Relaxed structures: F-43m YPtSb(110) on Fm-3m NaI(110)

1 cell of YPtSb(110) on 1 of NaI(110), with [1-10] along [1-10]; the film is strained by −2.8% and −2.8% in the plane and +2.7% along its normal. The learned potential PET-MAD placed the film on the substrate, for up to three pairs of terminations. DFT then relaxed up to 6 Å on each side of the interface, with the rest of the substrate held and the rest of the film rigid, and the same atoms of each slab alone.

The interface (8 I, 8 Na, 10 Pt, 10 Sb and 10 Y atoms), relaxed in r2SCAN+rVV10:
46
Lattice="4.512 0 0 0 6.3809 0 0 0 53.76" pbc="T T F"
I 2.258 0.002 6.986
Na 2.253 3.196 7.245
Na 0.004 0.003 9.177
I 4.511 3.192 9.308
I 2.256 0 11.528
Na 2.256 3.19 11.528
Na 0 0 13.784
I 0 3.19 13.784
I 2.256 0 16.04
Na 2.256 3.19 16.04
I 0.002 3.183 18.278
Na 0.002 6.373 18.308
Na 2.26 3.166 20.472
I 2.26 6.36 20.558
I 0.006 3.136 22.762
Na 0.006 6.264 22.886
Y 2.264 3.2 25.208
Sb 2.264 6.295 25.2
Pt 0.008 1.518 25.474
Sb 0.008 3.144 27.638
Pt 2.264 4.661 27.623
Y 0.008 6.345 27.648
Pt 0.007 1.525 30.015
Y 2.265 3.167 30.016
Sb 2.264 6.311 30.016
Sb 0.008 3.12 32.399
Pt 2.263 4.716 32.398
Y 0.009 6.357 32.399
Pt 0.007 1.525 34.781
Y 2.265 3.167 34.782
Sb 2.264 6.311 34.782
Sb 0.008 3.12 37.165
Pt 2.263 4.716 37.164
Y 0.009 6.357 37.165
Pt 0.007 1.525 39.547
Y 2.265 3.167 39.548
Sb 2.264 6.311 39.548
Sb 0.008 3.12 41.932
Pt 2.263 4.716 41.93
Y 0.009 6.357 41.931
Pt 0.005 1.492 44.326
Y 2.263 3.15 44.296
Sb 2.264 6.323 44.306
Pt 2.263 4.67 46.508
Y 0.008 6.365 46.704
Sb 0.009 3.117 46.806

The strained slab of F-43m YPtSb(110) alone (10 Pt, 10 Sb and 10 Y atoms), relaxed in r2SCAN+rVV10:
30
Lattice="4.512 0 0 0 6.3809 0 0 0 35.84" pbc="T T F"
Sb 2.269 6.285 7.042
Y 2.269 3.166 7.215
Pt 0.013 1.514 7.42
Sb 0.013 3.149 9.577
Pt 2.269 4.663 9.597
Y 0.013 6.348 9.576
Pt 0.012 1.523 11.962
Y 2.27 3.164 11.963
Sb 2.269 6.309 11.964
Sb 0.013 3.118 14.347
Pt 2.268 4.713 14.345
Y 0.014 6.355 14.346
Pt 0.012 1.523 16.729
Y 2.27 3.164 16.73
Sb 2.269 6.309 16.73
Sb 0.013 3.118 19.113
Pt 2.268 4.713 19.112
Y 0.014 6.355 19.113
Pt 0.012 1.523 21.495
Y 2.27 3.164 21.496
Sb 2.269 6.309 21.496
Sb 0.013 3.118 23.879
Pt 2.268 4.713 23.878
Y 0.014 6.355 23.879
Y 2.268 3.147 26.243
Pt 0.01 1.49 26.274
Sb 2.269 6.321 26.253
Pt 2.268 4.668 28.456
Y 0.013 6.363 28.652
Sb 0.014 3.115 28.753
